Relaxed surfaces of As2NaCu5S8 (Pm)

Miller indices refer to the conventional cell with roughly a = 6.5 Å, b = 7.7 Å, c = 6.2 Å, beta = 90.1°. A slab's termination, or an adsorbate's site, needn't be the most stable one. Unless it was free, the lattice is the bulk crystal's, which may come from another functional.

A (110) slab (6 As, 15 Cu, 3 Na and 24 S atoms), relaxed in r2SCAN with the first 16 atoms held:
48
Lattice="6.1908 0 0 0.013 10.0216 0 0 0 28.7098" pbc="T T F"
Cu 6.168 4.664 12.343
S 2.282 4.688 12.372
S 5.406 2.465 12.714
Cu 3.149 2.594 12.708
Cu 6.177 8.104 13.574
S 2.281 8.073 13.74
As 3.045 6.046 13.994
S 5.318 6.036 13.981
S 2.203 1.352 14.372
As 0.033 1.62 14.693
S 5.419 9.545 15.176
Cu 3.162 9.517 15.302
Cu 6.177 5.271 15.946
S 2.281 5.439 15.944
Na 3.11 2.958 16.291
S 5.789 3.022 16.367
S 2.258 0.596 7.445
S 5.346 8.291 7.923
Cu 0.184 0.232 8.148
Cu 3.222 8.778 8.254
S 2.312 4.041 8.561
S 5.311 2.005 8.944
As 3.017 2.013 8.982
Cu 0.214 3.902 9.262
S 2.165 7.245 9.412
As 6.191 7.517 9.827
Cu 3.028 5.34 10.319
S 5.312 5.467 10.341
Cu 6.174 1.211 10.92
S 2.27 1.407 10.961
Na 3.076 8.911 11.367
S 5.791 8.98 11.467
S 2.304 8.835 17.314
Cu 6.196 8.849 17.296
Cu 3.169 6.725 17.623
S 5.424 6.652 17.594
Cu 6.132 2.26 18.477
S 2.216 2.105 18.687
As 3.054 0.089 19.014
S 5.326 0.189 18.952
S 2.263 5.71 19.441
Cu 3.319 3.799 19.489
As 0.021 5.79 19.556
S 5.434 3.761 20.004
Cu 0.237 8.956 20.375
S 2.313 9.522 20.96
S 5.782 7.03 21.314
Na 3.006 7.018 21.646

A (110) slab (6 As, 15 Cu, 3 Na and 24 S atoms), relaxed in r2SCAN with the first 16 atoms held:
48
Lattice="6.1908 0 0 0.013 10.0216 0 0 0 28.7572" pbc="T T F"
Cu 6.164 3.976 12.343
S 2.268 3.944 12.508
S 5.305 1.907 12.75
As 3.032 1.918 12.762
S 2.203 7.245 13.14
As 0.033 7.514 13.461
S 5.406 5.417 13.944
Cu 3.149 5.389 14.07
Cu 6.164 1.142 14.714
S 2.268 1.311 14.713
Na 3.11 8.851 15.059
S 5.789 8.915 15.135
Cu 6.168 4.664 16.043
S 2.282 4.688 16.073
S 5.406 2.465 16.415
Cu 3.149 2.594 16.409
S 2.315 9.938 7.378
As 3.036 7.836 7.669
S 5.285 7.889 7.839
S 2.019 3.095 8.136
Cu 0.252 9.768 8.116
As 6.063 3.383 8.422
Cu 3.012 1.277 9.052
S 5.278 1.28 9.203
Cu 6.162 6.977 9.701
S 2.271 7.314 9.702
Na 2.994 4.757 10.002
S 5.743 4.762 10.244
S 2.249 0.551 11.131
Cu 6.146 0.478 11.169
Cu 3.15 8.482 11.447
S 5.396 8.315 11.479
Cu 6.17 8.134 17.281
S 2.281 8.041 17.441
S 5.325 6.039 17.626
As 3.045 6.004 17.739
S 2.227 1.508 18.176
As 0.02 1.713 18.427
S 5.389 9.604 18.848
Cu 3.081 9.558 19.031
S 2.258 5.38 19.728
Cu 6.132 5.364 19.669
S 5.722 3.056 20.067
Cu 0.273 8.436 20.484
Na 2.879 2.61 20.607
Cu 3.064 7.296 20.696
S 5.204 6.789 21.126
S 2.214 9.263 21.083

A (100) slab (4 As, 10 Cu, 2 Na and 16 S atoms), relaxed in r2SCAN with the first 16 atoms held:
32
Lattice="6.1908 0 0 0 7.685 0 0 0 25.6383" pbc="T T F"
Na 3.097 0 10.469
S 5.776 0 10.569
As 3.032 3.842 10.69
S 5.305 3.842 10.673
Cu 6.164 1.995 11.689
Cu 6.164 5.69 11.689
S 2.268 2.125 11.796
S 2.268 5.56 11.796
S 5.406 1.918 13.842
S 5.406 5.767 13.842
Cu 3.149 2.02 13.92
Cu 3.149 5.665 13.92
S 2.203 0 14.399
As 0.033 0 14.817
S 2.282 3.842 15.007
Cu 6.168 3.842 14.968
S 5.347 1.892 7.462
S 5.347 5.793 7.462
S 2.139 0 7.811
Cu 3.201 1.917 7.949
Cu 3.201 5.768 7.949
As 6.145 0 8.358
Cu 6.11 3.842 8.536
S 2.213 3.842 8.556
Na 3.034 0 16.92
S 5.713 0 16.979
As 3.042 3.842 17.175
S 5.34 3.842 17.174
Cu 0.307 2.012 17.498
Cu 0.307 5.673 17.498
S 2.353 2.13 18.302
S 2.353 5.555 18.302

A (010) slab (4 As, 10 Cu, 2 Na and 16 S atoms), relaxed in r2SCAN with the first 16 atoms held:
32
Lattice="6.1908 0 0 0.013 6.4322 0 0 0 28.2718" pbc="T T F"
S 2.255 2.253 11.051
Cu 6.151 2.146 11.182
Cu 3.136 4.377 11.157
S 5.392 4.299 11.259
Na 3.084 0.925 13.177
S 5.763 1.025 13.177
S 2.19 4.855 13.177
As 0.02 5.274 13.177
S 5.392 4.299 15.095
Cu 6.151 2.146 15.172
Cu 3.136 4.377 15.197
S 2.255 2.253 15.302
As 3.019 1.146 17.019
S 5.292 1.13 17.019
Cu 6.155 5.425 17.019
S 2.269 5.463 17.019
S 5.357 4.522 7.385
S 2.146 2.22 7.517
Cu 3.33 4.041 7.988
Cu 0.03 2.685 8.129
As 2.991 1.165 9.276
Cu 6.129 5.359 9.283
S 5.304 1.089 9.361
S 2.237 5.467 9.352
S 2.275 2.262 18.744
Cu 6.17 2.177 18.864
S 5.401 4.325 18.858
Cu 3.142 4.412 18.875
S 5.772 1.027 20.789
S 2.176 4.968 20.838
As 6.162 5.267 20.855
Na 2.916 1.164 21.162

A (320) slab (12 As, 30 Cu, 6 Na and 48 S atoms), relaxed in r2SCAN with the first 47 atoms held:
96
Lattice="6.1908 0 0 0.0261 26.4012 0 0 0 26.1688" pbc="T T F"
Na 3.123 23.275 11.016
As 0.033 5.704 11.069
S 5.802 23.324 11.103
Cu 6.19 25.612 11.109
S 2.294 25.778 11.139
S 5.406 3.554 11.152
As 3.045 10.182 11.209
S 5.318 10.175 11.194
Cu 6.177 12.283 11.181
S 5.419 16.749 11.155
Cu 3.162 16.876 11.173
S 2.295 18.997 11.234
Cu 6.181 18.978 11.2
Cu 3.149 3.503 11.27
S 2.281 12.221 11.338
S 2.216 15.345 12.575
Na 3.11 6.719 12.888
As 0.046 15.549 12.941
S 5.406 0.193 13.027
Cu 3.149 0.32 13.045
S 5.789 6.768 12.975
Cu 6.177 9.056 12.982
S 2.281 9.222 13.012
S 5.419 13.399 13.024
S 2.282 2.441 13.106
Cu 6.168 2.422 13.073
Cu 3.162 13.348 13.142
As 3.058 20.028 13.081
S 5.331 20.02 13.067
Cu 6.19 22.128 13.053
S 2.294 22.066 13.211
S 2.229 25.19 14.448
Na 3.123 16.564 14.76
S 5.802 16.613 14.848
As 0.059 25.394 14.813
S 5.318 3.464 14.939
Cu 6.177 5.572 14.926
S 5.419 10.038 14.899
Cu 3.162 10.165 14.918
Cu 6.181 12.267 14.945
Cu 6.19 18.901 14.854
S 2.294 19.067 14.884
S 5.432 23.244 14.896
As 3.045 3.471 14.953
S 2.295 12.286 14.979
Cu 3.175 23.193 15.014
S 2.281 5.51 15.083
As 3.1 16.826 7.308
S 2.403 18.956 7.389
S 5.366 16.88 7.523
S 5.384 23.309 7.498
S 2.304 25.693 7.527
Cu 3.264 23.73 7.933
Cu 0.31 18.704 8.041
Cu 0.226 25.187 8.112
S 2.204 22.003 8.775
Na 3.07 13.384 8.963
Cu 6.177 15.644 9.233
S 2.336 15.988 9.236
As 0.035 22.182 9.221
S 5.335 0.349 9.274
As 3.035 0.371 9.322
S 2.381 2.451 9.292
S 5.378 6.805 9.329
S 5.842 13.478 9.328
Cu 3.074 19.957 9.306
S 5.348 20.048 9.338
S 2.281 9.165 9.383
Cu 0.258 2.165 9.827
Cu 3.256 7.199 9.777
Cu 0.193 8.697 9.954
S 2.205 5.476 10.624
Cu 0.232 1.96 16.097
Cu 3.382 6.983 16.244
Cu 0.395 21.933 16.318
S 2.294 8.846 16.551
S 5.388 20.077 16.614
S 2.338 2.355 16.674
S 5.492 6.773 16.724
As 0.053 8.856 16.667
Cu 3.05 20.361 16.709
S 5.787 26.314 16.729
S 5.348 13.408 16.807
Cu 6.172 15.543 16.829
As 3.055 13.329 16.885
S 2.237 15.397 17.026
S 2.384 22.485 16.996
Na 2.896 25.893 17.014
Cu 0.231 11.888 17.962
Cu 3.273 17.073 18.006
S 2.19 18.953 18.319
S 5.431 16.947 18.415
S 5.79 9.82 18.575
As 6.143 19.073 18.599
S 2.307 12.339 18.659
Na 3.017 9.771 18.963
